Relaxed structures: Pn-3m Cu2O(111) on Cmcm KCuO2(110)

2 cells of Cu2O(111) on 2 of KCuO2(110), with [10-1] along [1-10]; the film is strained by +4.1% and +3.1% in the plane and −5.9% along its normal. The learned potential PET-MAD placed the film on the substrate, for up to three pairs of terminations. DFT then relaxed up to 6 Å on each side of the interface, with the rest of the substrate held and the rest of the film rigid, and the same atoms of each slab alone.

The interface (96 Cu, 24 K and 84 O atoms), relaxed in r2SCAN+rVV10:
204
Lattice="0 6.1815 0 -10.8126 0 0 0 0 57.6" pbc="T T F"
K -6.756 0.856 7.259
K -1.35 0.856 7.259
O -10.794 5.05 8.149
O -5.388 5.05 8.149
O -8.122 5.05 8.153
O -2.715 5.05 8.153
Cu -9.458 3.853 8.394
Cu -6.755 3.885 8.398
Cu -4.052 3.853 8.394
Cu -1.349 3.885 8.398
O -8.094 2.685 8.687
O -5.417 2.684 8.681
O -2.688 2.685 8.687
O -0.011 2.684 8.681
K -9.461 0.643 9.706
K -4.054 0.643 9.706
K -6.757 2.689 11.272
K -1.351 2.689 11.272
O -10.787 0.595 12.128
O -8.135 0.595 12.128
O -5.381 0.595 12.128
O -2.729 0.595 12.128
Cu -6.758 5.657 12.543
Cu -1.352 5.657 12.543
Cu -9.461 5.602 12.564
Cu -4.055 5.602 12.564
O -8.084 4.483 12.979
O -5.432 4.483 12.979
O -2.678 4.483 12.979
O -0.025 4.483 12.979
K -9.461 2.365 13.765
K -4.055 2.365 13.765
K -6.758 4.209 15.374
K -1.352 4.209 15.374
O -10.787 2.091 16.16
O -8.135 2.091 16.16
O -5.381 2.091 16.16
O -2.729 2.091 16.16
Cu -9.461 0.916 16.596
Cu -4.055 0.916 16.596
Cu -6.758 0.972 16.575
Cu -1.352 0.972 16.575
O -8.084 5.979 17.011
O -5.432 5.979 17.011
O -2.678 5.979 17.011
O -0.025 5.979 17.011
K -9.461 3.862 17.797
K -4.055 3.862 17.797
K -6.758 5.705 19.407
K -1.352 5.705 19.407
O -10.787 3.588 20.192
O -8.135 3.588 20.192
O -5.381 3.588 20.192
O -2.729 3.588 20.192
Cu -9.461 2.413 20.628
Cu -4.055 2.413 20.628
Cu -6.758 2.468 20.608
Cu -1.352 2.468 20.608
O -8.084 1.294 21.044
O -5.432 1.294 21.044
O -2.678 1.294 21.044
O -0.025 1.294 21.044
K -9.461 5.358 21.829
K -4.055 5.358 21.829
K -6.758 1.02 23.439
K -1.352 1.02 23.439
O -10.787 5.084 24.225
O -8.135 5.084 24.225
O -5.381 5.084 24.225
O -2.729 5.084 24.225
Cu -6.758 3.965 24.64
Cu -1.352 3.965 24.64
Cu -9.461 3.909 24.661
Cu -4.055 3.909 24.661
O -8.088 2.797 25.078
O -5.43 2.819 25.149
O -0.022 2.801 25.087
O -2.678 2.823 25.157
K -9.467 0.647 25.757
K -4.041 0.659 25.911
K -6.92 2.699 27.422
K -1.122 2.702 27.499
O -8.074 0.339 27.987
O -10.679 0.428 28.099
O -2.61 0.712 28.271
O -5.418 0.811 28.36
Cu -9.384 5.509 28.765
K -4.045 2.953 28.875
Cu -6.704 5.818 28.939
Cu -1.265 5.789 28.92
Cu -4.011 6.064 29.111
K -9.303 2.27 29.401
O -7.957 4.542 29.428
O -10.794 4.472 29.495
O -2.662 4.997 29.762
O -5.36 5.104 29.983
O -8.963 0.39 31.215
Cu -10.798 3.996 31.314
O -3.595 2.943 31.362
Cu -2.633 4.51 31.642
Cu -8.083 4.938 31.552
Cu -5.389 5.828 31.665
Cu -10.692 0.279 31.81
Cu -2.661 1.48 31.816
Cu -7.955 1.722 31.933
Cu -5.323 3.171 31.881
O -7.149 3.369 32.092
O -1.689 6.139 32.108
O -10.724 3.357 33.102
O -5.345 0.153 33.449
Cu -9.857 1.834 33.793
Cu -1.659 3.309 33.766
Cu -9.823 4.854 33.792
Cu -1.709 0.094 33.927
Cu -7.159 0.161 33.914
Cu -4.39 1.689 33.922
Cu -7.19 3.374 33.918
Cu -4.383 4.804 33.942
O -8.98 0.252 34.361
O -3.436 3.248 34.365
O -7.138 3.309 35.746
O -1.727 0.222 35.751
Cu -8.928 0.219 36.174
Cu -3.523 0.219 36.174
Cu -6.225 1.764 36.174
Cu -0.818 1.763 36.175
Cu -8.93 3.31 36.174
Cu -3.522 3.31 36.174
Cu -6.224 4.854 36.175
Cu -0.819 4.855 36.174
O -5.317 0.218 36.645
O -10.723 3.309 36.645
O -8.937 0.219 38.005
O -3.53 3.31 38.005
Cu -10.732 0.219 38.477
Cu -5.324 0.219 38.476
Cu -8.026 1.763 38.478
Cu -2.621 1.764 38.476
Cu -10.73 3.31 38.476
Cu -5.326 3.31 38.477
Cu -8.027 4.855 38.476
Cu -2.62 4.854 38.478
O -1.712 0.218 38.948
O -7.119 3.309 38.948
O -5.332 0.219 40.308
O -10.739 3.31 40.308
Cu -7.128 0.219 40.779
Cu -1.72 0.219 40.779
Cu -9.829 1.764 40.778
Cu -4.422 1.763 40.78
Cu -7.126 3.31 40.779
Cu -1.721 3.31 40.779
Cu -9.828 4.854 40.78
Cu -4.423 4.855 40.778
O -8.921 0.218 41.25
O -3.515 3.309 41.25
O -1.728 0.219 42.61
O -7.135 3.31 42.61
Cu -8.928 0.219 43.081
Cu -3.523 0.219 43.081
Cu -6.225 1.764 43.081
Cu -0.818 1.763 43.083
Cu -8.93 3.31 43.081
Cu -3.522 3.31 43.081
Cu -6.224 4.854 43.083
Cu -0.819 4.855 43.081
O -5.317 0.218 43.553
O -10.723 3.309 43.553
O -8.937 0.219 44.912
O -3.53 3.31 44.912
Cu -10.732 0.219 45.384
Cu -5.324 0.219 45.384
Cu -8.026 1.763 45.385
Cu -2.621 1.764 45.383
Cu -10.73 3.31 45.384
Cu -5.326 3.31 45.384
Cu -8.027 4.855 45.383
Cu -2.62 4.854 45.385
O -1.712 0.218 45.855
O -7.119 3.309 45.855
O -5.354 0.227 47.188
O -10.76 3.318 47.188
Cu -4.356 1.754 47.531
Cu -9.763 4.845 47.531
Cu -9.8 1.78 47.562
Cu -4.394 4.871 47.562
Cu -7.151 0.228 47.659
Cu -1.98 0.236 47.694
Cu -7.386 3.326 47.694
Cu -1.745 3.318 47.659
O -8.935 0.233 48.097
O -3.529 3.324 48.097
Cu -10.213 0.142 49.516
O -2.254 0.243 49.545
Cu -4.806 3.233 49.516
O -7.66 3.334 49.545
Cu -4.091 0.293 49.867
Cu -6.697 1.769 49.878
Cu -1.238 1.781 49.855
Cu -9.497 3.384 49.867
Cu -6.645 4.872 49.855
Cu -1.29 4.86 49.878
O -5.84 0.242 50.362
O -0.434 3.333 50.362

The strained slab of Pn-3m Cu2O(111) alone (72 Cu and 36 O atoms), relaxed in r2SCAN+rVV10:
108
Lattice="0 6.1815 0 -10.8126 0 0 0 0 33.6" pbc="T T F"
O -9.139 0.571 7.185
O -3.733 2.941 7.189
Cu -2.81 1.445 7.649
Cu -8.219 2.069 7.646
Cu -0.051 0.287 7.718
Cu -5.459 3.226 7.72
Cu -2.72 4.377 7.711
Cu -8.128 5.317 7.71
Cu -6.17 0.867 7.957
Cu -0.757 2.647 7.952
O -7.274 3.652 7.973
O -1.866 6.042 7.973
O -5.315 0.066 9.452
O -10.721 3.444 9.453
Cu -1.813 0.03 9.835
Cu -7.219 3.477 9.834
Cu -4.439 4.7 9.897
Cu -9.844 4.99 9.897
Cu -4.381 1.584 9.962
Cu -9.787 1.925 9.962
Cu -7.086 0.12 10.098
Cu -1.68 3.387 10.095
O -8.918 0.336 10.381
O -3.513 3.173 10.381
O -1.727 0.211 11.679
O -7.133 3.293 11.678
Cu -8.926 0.206 12.19
Cu -3.521 0.206 12.19
Cu -6.223 1.752 12.19
Cu -0.816 1.75 12.192
Cu -8.928 3.297 12.19
Cu -3.52 3.297 12.19
Cu -6.222 4.841 12.192
Cu -0.817 4.843 12.19
O -5.315 0.206 12.662
O -10.721 3.296 12.662
O -8.934 0.207 14.022
O -3.528 3.297 14.022
Cu -10.73 0.206 14.493
Cu -5.322 0.206 14.493
Cu -8.024 1.75 14.494
Cu -2.619 1.752 14.492
Cu -10.728 3.297 14.493
Cu -5.324 3.297 14.493
Cu -8.025 4.843 14.492
Cu -2.618 4.841 14.494
O -1.71 0.206 14.964
O -7.117 3.296 14.964
O -5.33 0.207 16.324
O -10.737 3.297 16.324
Cu -7.126 0.206 16.795
Cu -1.718 0.206 16.795
Cu -9.827 1.752 16.795
Cu -4.42 1.75 16.796
Cu -7.124 3.297 16.795
Cu -1.719 3.297 16.795
Cu -9.826 4.841 16.796
Cu -4.421 4.843 16.795
O -8.919 0.206 17.266
O -3.513 3.296 17.266
O -1.726 0.207 18.626
O -7.132 3.297 18.626
Cu -8.926 0.206 19.098
Cu -3.521 0.206 19.098
Cu -6.223 1.752 19.097
Cu -0.816 1.75 19.099
Cu -8.928 3.297 19.098
Cu -3.52 3.297 19.098
Cu -6.222 4.841 19.099
Cu -0.817 4.843 19.097
O -5.315 0.206 19.569
O -10.721 3.296 19.569
O -8.934 0.207 20.929
O -3.528 3.297 20.929
Cu -10.73 0.206 21.4
Cu -5.322 0.206 21.4
Cu -8.024 1.75 21.401
Cu -2.619 1.752 21.399
Cu -10.728 3.297 21.4
Cu -5.324 3.297 21.4
Cu -8.025 4.843 21.399
Cu -2.618 4.841 21.401
O -1.71 0.206 21.871
O -7.117 3.296 21.871
O -5.352 0.214 23.204
O -10.758 3.305 23.204
Cu -4.354 1.741 23.547
Cu -9.76 4.832 23.547
Cu -9.798 1.767 23.579
Cu -4.391 4.858 23.579
Cu -7.149 0.215 23.675
Cu -1.977 0.223 23.71
Cu -7.384 3.314 23.71
Cu -1.743 3.305 23.675
O -8.933 0.22 24.113
O -3.526 3.311 24.113
Cu -10.211 0.129 25.532
Cu -4.804 3.22 25.532
O -2.252 0.23 25.561
O -7.658 3.321 25.561
Cu -4.088 0.281 25.883
Cu -6.694 1.756 25.894
Cu -1.236 1.768 25.871
Cu -9.495 3.372 25.883
Cu -1.288 4.847 25.894
Cu -6.643 4.859 25.871
O -5.838 0.229 26.378
O -0.432 3.32 26.378
